Relaxed surfaces of KF6La3S2 (P4mm)

Miller indices refer to the conventional cell with roughly a = 4.1 Å, c = 12.9 Å. A slab's termination, or an adsorbate's site, needn't be the most stable one. Unless it was free, the lattice is the bulk crystal's, which may come from another functional.

A (110) slab (24 F, 4 K, 12 La and 8 S atoms), relaxed in r2SCAN with the first 18 atoms held:
48
Lattice="5.7758 0 0 0 13.1917 0 0 0 27.1916" pbc="T T F"
La 2.888 3.072 12.152
La 0 6.347 12.152
S 2.888 6.919 12.152
S 0 9.096 12.152
La 2.888 10.114 12.152
K 0 13.09 12.152
F 1.444 1.816 13.596
F 4.332 1.816 13.596
F 1.444 4.462 13.596
F 4.332 4.462 13.596
F 1.444 11.51 13.596
F 4.332 11.51 13.596
La 0 3.072 15.04
La 2.888 6.347 15.04
S 0 6.919 15.04
S 2.888 9.096 15.04
La 0 10.114 15.04
K 2.888 13.09 15.04
F 0.893 1.997 7.873
F 0.272 11.711 8.086
F 3.654 4.299 8.406
K 2.371 13.085 8.873
S 2.913 9.15 9.126
La 5.694 3.345 9.244
S 0.07 6.712 9.155
La 2.954 6.394 9.35
La 5.767 9.99 9.405
F 4.158 1.954 10.435
F 1.583 4.538 10.647
F 1.461 11.471 10.731
F 4.295 11.476 10.68
F 1.254 1.961 10.784
F 4.5 4.532 11.019
F 1.612 4.532 16.173
F 4.142 1.961 16.408
F 4.471 4.538 16.545
F 1.407 11.476 16.512
F 4.349 11.471 16.461
F 1.27 1.954 16.756
La 0.066 6.394 17.842
La 2.879 9.99 17.787
La 2.806 3.345 17.948
S 2.958 6.712 18.037
S 0.025 9.15 18.065
K 5.259 13.085 18.318
F 0.766 4.299 18.786
F 3.16 11.711 19.105
F 3.781 1.997 19.319

A (110) slab (24 F, 4 K, 12 La and 8 S atoms), relaxed in r2SCAN with the first 24 atoms held:
48
Lattice="5.7758 0 0 0 13.1917 0 0 0 25.7477" pbc="T T F"
La 0 3.072 10.708
La 2.888 6.347 10.708
S 0 6.919 10.708
S 2.888 9.096 10.708
La 0 10.114 10.708
K 2.888 13.09 10.708
F 1.444 1.816 12.152
F 4.332 1.816 12.152
F 1.444 4.462 12.152
F 4.332 4.462 12.152
F 1.444 11.51 12.152
F 4.332 11.51 12.152
La 2.888 3.072 13.596
La 0 6.347 13.596
S 2.888 6.919 13.596
S 0 9.096 13.596
La 2.888 10.114 13.596
K 0 13.09 13.596
F 1.444 1.816 15.04
F 4.332 1.816 15.04
F 1.444 4.462 15.04
F 4.332 4.462 15.04
F 1.444 11.51 15.04
F 4.332 11.51 15.04
S 0 9.188 7.545
S 2.888 6.699 7.62
K 0 13.154 7.828
La 2.888 3.376 7.864
La 0 6.452 7.958
La 2.888 9.734 8.088
F 1.483 1.894 9.056
F 4.293 1.894 9.056
F 1.487 11.458 9.06
F 4.289 11.458 9.06
F 1.472 4.537 9.328
F 4.304 4.537 9.328
S 0 7.503 16.485
S 2.888 8.357 16.631
La 2.888 5.507 16.735
La 0 10.529 16.717
La 0 2.477 16.936
F 1.39 4.325 17.809
F 4.385 4.325 17.809
F 1.402 1.268 18.037
F 4.374 1.268 18.037
F 1.435 11.059 18.209
F 4.341 11.059 18.209
K 2.888 12.844 19.176

A (110) slab (24 F, 4 K, 12 La and 8 S atoms), relaxed in r2SCAN with the first 24 atoms held:
48
Lattice="5.7758 0 0 0 13.1917 0 0 0 25.7477" pbc="T T F"
La 0 3.072 10.708
La 2.888 6.347 10.708
S 0 6.919 10.708
S 2.888 9.096 10.708
La 0 10.114 10.708
K 2.888 13.09 10.708
F 1.444 1.816 12.152
F 4.332 1.816 12.152
F 1.444 4.462 12.152
F 4.332 4.462 12.152
F 1.444 11.51 12.152
F 4.332 11.51 12.152
La 2.888 3.072 13.596
La 0 6.347 13.596
S 2.888 6.919 13.596
S 0 9.096 13.596
La 2.888 10.114 13.596
K 0 13.09 13.596
F 1.444 1.816 15.04
F 4.332 1.816 15.04
F 1.444 4.462 15.04
F 4.332 4.462 15.04
F 1.444 11.51 15.04
F 4.332 11.51 15.04
S 0 9.192 7.536
S 2.888 6.696 7.616
K 0 13.149 7.823
La 2.888 3.383 7.859
La 0 6.465 7.961
La 2.888 9.74 8.091
F 1.479 1.9 9.034
F 4.297 1.9 9.034
F 1.489 11.463 9.05
F 4.287 11.463 9.05
F 1.469 4.536 9.32
F 4.306 4.536 9.32
S 0 7.515 16.424
S 2.888 8.386 16.46
La 2.888 5.565 16.72
La 0 10.505 16.718
La 0 2.525 16.936
F 1.391 4.381 17.798
F 4.385 4.381 17.798
F 1.404 1.328 18.047
F 4.372 1.328 18.047
F 1.432 11.052 18.209
F 4.343 11.052 18.209
K 2.888 12.863 19.134

A (001) slab (12 F, 2 K, 6 La and 4 S atoms), relaxed in r2SCAN with the first 8 atoms held:
24
Lattice="5.7758 0 0 0 5.7758 0 0 0 28.8317" pbc="T T F"
F 1.444 1.444 12.384
F 4.332 1.444 12.384
F 1.444 4.332 12.384
F 4.332 4.332 12.384
La 0 0 14.269
La 2.888 2.888 14.269
S 2.888 0 14.841
S 0 2.888 14.841
K 0 0 8.289
F 1.42 1.42 9.742
F 4.356 1.42 9.742
F 1.42 4.356 9.742
F 4.356 4.356 9.742
La 2.888 0 11.08
La 0 2.888 11.08
S 0 0 16.982
S 2.888 2.888 16.983
La 2.888 0 18.097
La 0 2.888 18.097
F 1.454 1.454 19.416
F 4.322 1.454 19.416
F 1.454 4.322 19.416
F 4.322 4.322 19.416
K 2.888 2.888 20.835

A (112) slab (24 F, 4 K, 12 La and 8 S atoms), relaxed in r2SCAN with the first 17 atoms held:
48
Lattice="5.7758 0 0 0 14.4007 0 0 0 26.9698" pbc="T T F"
S 2.888 7.174 11.568
La 2.888 0.498 11.797
La 0 8.106 11.976
F 1.444 13.168 12.616
F 4.332 13.168 12.616
La 0 3.498 13.111
K 2.888 10.833 13.17
S 2.888 4.022 13.34
F 1.444 1.192 13.678
F 4.332 1.192 13.678
F 1.444 8.806 13.859
F 4.332 8.806 13.859
S 0 6.016 14.213
La 0 13.74 14.443
La 2.888 6.948 14.621
F 1.444 12.01 15.262
F 4.332 12.01 15.262
F 0.286 3.526 7.588
La 0.027 5.966 7.804
S 2.914 6.161 7.968
S 0.027 8.518 8.749
F 3.504 2.816 8.932
F 3.181 11.221 8.947
La 5.666 1.968 9.28
La 2.905 9.096 9.427
F 4.32 0.129 9.904
F 1.322 0.18 9.944
K 5.618 12.013 10.205
S 0.001 5.071 10.43
La 2.9 4.588 10.482
F 1.479 2.489 11.056
F 1.409 9.943 11.153
F 4.381 9.904 11.211
F 4.482 2.355 11.296
La 2.886 2.268 15.73
S 0.002 2.9 15.873
K 0.068 9.706 16.013
F 4.152 0.122 16.15
F 1.581 0.085 16.266
F 1.45 7.537 16.43
F 4.288 7.566 16.519
S 2.892 4.757 17.062
La 5.764 5.636 17.055
La 2.933 12.54 17.063
F 2.306 10.455 17.619
F 4.869 12.257 18.036
K 2.686 7.938 18.597
F 0.257 6.75 18.966

A (111) slab (24 F, 4 K, 12 La and 8 S atoms), relaxed in r2SCAN with the first 17 atoms held:
48
Lattice="5.7758 0 0 2.8879 13.5041 0 0 0 27.6723" pbc="T T F"
La 2.888 8.644 11.753
F 1.444 2.815 11.955
F 4.332 2.815 11.955
K 5.776 11.552 12.39
La 5.776 1.149 13.068
F 4.332 9.7 13.462
F 7.22 9.7 13.462
La 2.888 4.348 13.769
S 5.776 4.906 13.891
F 4.332 13.116 14.21
F 7.22 13.116 14.21
S 2.888 7.033 14.356
La 5.776 8.027 14.574
F 1.444 2.198 14.776
F 4.332 2.198 14.776
K 2.888 10.934 15.211
La 2.888 0.531 15.889
F 6.022 10.814 7.957
S 5.783 6.075 8.207
La 2.897 5.557 8.382
F 3.756 0.463 8.659
S 2.877 8.276 8.653
K 8.25 11.825 8.914
La 5.742 8.957 9.094
F 1.545 3.473 9.235
F 4.274 3.542 9.272
La 2.945 1.762 10.187
F 4.28 10.259 10.602
F 7.2 10.225 10.656
La 5.792 4.786 10.832
S 2.89 5.617 11.159
F 1.355 0.29 11.286
F 4.282 0.234 11.514
S 5.772 7.538 11.638
F 4.363 9.022 16.287
F 7.182 9.022 16.332
La 5.777 3.788 16.508
S 2.889 4.288 16.674
F 4.415 12.394 17.128
F 7.134 12.401 17.129
La 2.886 7.243 17.177
S 5.779 6.397 17.445
F 1.337 1.555 17.531
F 4.452 1.56 17.521
K 5.7 9.454 18.419
La 2.887 13.417 18.509
F 3.029 8.748 18.857
F 2.867 12.981 20.575
